Relaxed surfaces of ScV3B8 (P6/mmm)

Miller indices refer to the conventional cell with roughly a = 3.0 Å, c = 12.6 Å. A slab's termination, or an adsorbate's site, needn't be the most stable one. Unless it was free, the lattice is the bulk crystal's, which may come from another functional.

A (0001) slab (16 B, 2 Sc and 6 V atoms), relaxed in r2SCAN:
24
Lattice="3.0111 0 0 0 5.2153 0 0 0 27.5045" pbc="T T F"
Sc 0 0 7.581
B 1.506 0.905 9.188
B 0 1.75 9.248
B 0 3.466 9.248
B 1.506 4.31 9.188
V 0 0 10.775
V 1.506 2.608 10.798
B 1.506 0.869 12.245
B 1.506 4.347 12.245
B 0 1.736 12.252
B 0 3.479 12.252
V 1.506 2.608 13.744
V 0 0 13.761
B 1.506 0.871 15.253
B 0 1.739 15.26
B 0 3.476 15.26
B 1.506 4.344 15.253
V 0 0 16.707
V 1.506 2.608 16.73
B 1.506 0.858 18.256
B 0 1.702 18.316
B 0 3.513 18.316
B 1.506 4.357 18.256
Sc 1.506 2.608 19.924

A (0001) slab (8 B, 1 Sc and 3 V atoms), relaxed in r2SCAN with the first 6 atoms held:
12
Lattice="3.0111 0 0 -1.5055 2.6077 0 0 0 25.7219" pbc="T T F"
B 1.506 0.869 10.469
B 0 1.738 10.469
V 0 0 11.97
B 1.506 0.869 13.47
B 0 1.738 13.47
V 0 0 14.94
B 1.506 0.869 7.474
B 0 1.738 7.474
V 0 0 9.003
B 1.506 0.869 16.495
B 0 1.738 16.495
Sc 0 0 18.198

A (10-14) slab (48 B, 6 Sc and 18 V atoms), relaxed in r2SCAN:
72
Lattice="3.0111 0 0 0 16.3607 0 0 0 25.8786" pbc="T T F"
B 1.506 7.674 7.48
B 0 3.741 7.628
Sc 0 9.7 7.733
B 1.506 16.191 7.731
B 0 12.335 7.779
B 0 7.129 7.92
B 1.506 3.137 8.03
V 1.506 5.369 7.963
V 0 1.462 8.103
B 0 15.585 8.101
B 1.506 11.681 8.158
V 1.506 13.921 8.166
B 0 6.058 9.438
B 1.506 2.121 9.588
B 1.506 10.535 9.564
B 0 14.547 9.651
V 0 3.784 9.899
Sc 1.506 8.042 9.874
V 0 12.278 10.019
V 1.506 16.228 10.012
B 1.506 5.53 10.132
B 0 1.561 10.279
B 0 9.983 10.262
B 1.506 13.974 10.321
B 1.506 4.442 11.504
B 0 0.47 11.621
B 0 8.876 11.645
B 1.506 12.851 11.627
V 1.506 2.15 11.899
Sc 0 6.385 11.913
V 1.506 10.61 11.976
V 0 14.566 11.966
B 0 3.891 12.182
B 1.506 8.315 12.33
B 0 12.302 12.279
B 1.506 16.277 12.274
B 0 2.794 13.548
B 0 11.192 13.605
B 1.506 15.168 13.599
B 1.506 7.218 13.697
V 0 0.499 13.902
V 1.506 12.904 13.913
Sc 1.506 4.724 13.966
V 0 8.959 13.98
B 1.506 2.233 14.233
B 1.506 10.639 14.257
B 0 14.618 14.252
B 0 6.667 14.375
B 1.506 1.125 15.616
B 1.506 9.548 15.599
B 0 13.495 15.558
B 0 5.579 15.747
V 0 11.242 15.867
V 1.506 15.192 15.859
Sc 0 3.067 16.004
V 1.506 7.324 15.979
B 1.506 12.922 16.228
B 0 0.574 16.315
B 0 8.988 16.29
B 1.506 5.051 16.44
V 0 13.549 17.712
B 0 15.788 17.721
B 0 7.972 17.848
V 1.506 9.647 17.775
B 1.506 11.885 17.777
V 0 5.74 17.915
B 1.506 3.979 17.959
Sc 1.506 1.409 18.146
B 0 11.278 18.147
B 1.506 15.134 18.1
B 1.506 7.368 18.25
B 0 3.435 18.398

A (11-28) slab (80 B, 10 Sc and 30 V atoms), relaxed in r2SCAN:
120
Lattice="5.2153 0 0 0 17.4338 0 0 0 24.9825" pbc="T T F"
Sc 0 9.191 7.432
B 0.798 6.673 7.459
B 4.417 6.673 7.459
B 0.827 2.492 7.633
B 4.388 2.492 7.633
V 0 4.55 7.672
B 0.828 15.742 7.731
B 4.387 15.742 7.731
B 0.837 11.604 7.792
B 4.378 11.604 7.792
V 0 0.336 7.86
V 0 13.59 7.92
B 1.747 5.614 8.385
B 3.468 5.614 8.385
B 1.75 1.403 8.534
B 3.465 1.403 8.534
Sc 2.608 8.046 8.517
V 2.608 3.485 8.641
B 1.732 10.437 8.635
B 3.483 10.437 8.635
B 1.753 14.648 8.614
B 3.463 14.648 8.614
V 2.608 12.556 8.819
V 2.608 16.743 8.788
B 0.867 4.666 9.645
B 4.348 4.666 9.645
Sc 0 7.039 9.732
B 0.88 0.441 9.806
B 4.335 0.441 9.806
V 0 2.515 9.769
B 0.876 9.382 9.778
B 4.339 9.382 9.778
V 0 11.537 9.905
B 0.88 13.667 9.856
B 4.336 13.667 9.856
V 0 15.764 9.89
B 1.741 3.632 10.74
B 3.474 3.632 10.74
V 2.608 1.481 10.815
Sc 2.608 5.984 10.783
B 1.736 8.322 10.875
B 3.48 8.322 10.875
V 2.608 10.486 10.881
B 1.743 12.594 10.895
B 3.473 12.594 10.895
V 2.608 14.716 10.905
B 1.742 16.823 10.876
B 3.473 16.823 10.876
V 0 0.463 11.915
B 0.869 2.617 11.869
B 4.346 2.617 11.869
Sc 0 4.946 11.939
B 0.872 7.294 12.02
B 4.343 7.294 12.02
V 0 9.44 11.987
B 0.867 11.549 11.969
B 4.349 11.549 11.969
V 0 13.688 11.966
B 0.866 15.804 11.974
B 4.349 15.804 11.974
B 1.735 1.571 12.962
B 3.48 1.571 12.962
Sc 2.608 3.919 13.044
B 1.741 10.495 13.008
B 3.474 10.495 13.008
V 2.608 12.611 13.016
B 1.741 14.749 13.013
B 3.474 14.749 13.013
V 2.608 16.859 12.996
B 1.738 6.248 13.114
B 3.477 6.248 13.114
V 2.608 8.401 13.068
B 0.872 0.543 14.107
B 4.343 0.543 14.107
B 0.866 9.476 14.107
B 4.35 9.476 14.107
V 0 11.583 14.077
B 0.865 13.705 14.087
B 4.35 13.705 14.087
V 0 15.812 14.102
Sc 0 2.881 14.199
B 0.866 5.233 14.242
B 4.349 5.233 14.242
V 0 7.383 14.167
V 2.608 10.534 15.092
B 1.728 12.632 15.126
B 3.487 12.632 15.126
V 2.608 14.761 15.078
V 2.608 6.35 15.214
B 1.727 8.424 15.176
B 3.488 8.424 15.176
B 1.731 16.916 15.204
B 3.484 16.916 15.204
Sc 2.608 1.826 15.251
B 1.74 4.199 15.337
B 3.475 4.199 15.337
V 0 9.556 16.194
V 0 13.742 16.163
V 0 5.38 16.341
B 0.875 15.861 16.348
B 4.34 15.861 16.348
B 0.857 7.462 16.449
B 4.358 7.462 16.449
B 0.855 11.651 16.368
B 4.36 11.651 16.368
Sc 0 0.819 16.465
B 0.861 3.25 16.598
B 4.355 3.25 16.598
V 2.608 8.529 17.122
V 2.608 12.709 17.063
B 1.77 14.695 17.19
B 3.445 14.695 17.19
V 2.608 4.315 17.311
B 1.78 6.373 17.349
B 3.435 6.373 17.349
B 1.779 10.557 17.251
B 3.436 10.557 17.251
B 1.809 2.192 17.523
B 3.406 2.192 17.523
Sc 2.608 17.107 17.551

A (10-13) slab (40 B, 5 Sc and 15 V atoms), relaxed in r2SCAN with the first 23 atoms held:
60
Lattice="3.0111 0 0 1.5055 14.8348 0 0 0 26.0836" pbc="T T F"
B 1.506 12.682 11.028
B 3.011 4.796 11.248
V 1.506 6.504 11.285
B 3.011 8.278 11.363
B 1.506 0.871 11.881
V 3.011 2.604 11.934
B 1.506 4.338 11.987
B 1.506 11.766 12.505
B 3.011 0.413 12.62
V 3.011 13.54 12.583
B 3.011 7.361 12.84
Sc 1.506 9.334 13.042
B 3.011 11.307 13.243
B 1.506 3.421 13.464
V 3.011 5.129 13.501
B 1.506 6.903 13.579
V 1.506 1.229 14.15
B 1.506 14.331 14.097
B 3.011 2.963 14.202
B 3.011 10.391 14.72
V 1.506 12.165 14.799
B 3.011 13.872 14.835
B 1.506 5.986 15.056
B 1.506 3.406 7.637
B 3.011 3.079 8.039
B 1.506 14.596 8.171
V 1.506 1.359 8.314
B 3.011 10.055 8.486
Sc 1.506 12.05 8.502
B 3.011 14.032 8.663
B 1.506 9.571 8.982
B 1.506 6.191 9.057
V 3.011 7.842 9.223
B 3.011 5.669 9.634
B 3.011 2.242 9.664
V 1.506 3.974 9.758
B 3.011 13.113 10.227
V 3.011 0.047 10.415
B 1.506 1.776 10.413
B 1.506 8.705 10.609
Sc 3.011 10.713 10.837
Sc 3.011 7.951 15.244
B 1.506 9.967 15.467
B 3.011 2.057 15.662
V 1.506 3.767 15.69
B 3.011 5.547 15.856
B 3.011 12.964 16.333
V 1.506 14.709 16.315
B 1.506 1.598 16.408
V 3.011 10.769 16.882
B 1.506 9.091 17.095
B 1.506 12.485 17.141
B 3.011 4.632 17.423
Sc 1.506 6.598 17.581
B 3.011 8.595 17.59
V 3.011 2.447 17.774
B 1.506 4.051 17.913
B 1.506 0.809 18.072
V 3.011 13.537 18.378
B 3.011 0.256 18.571
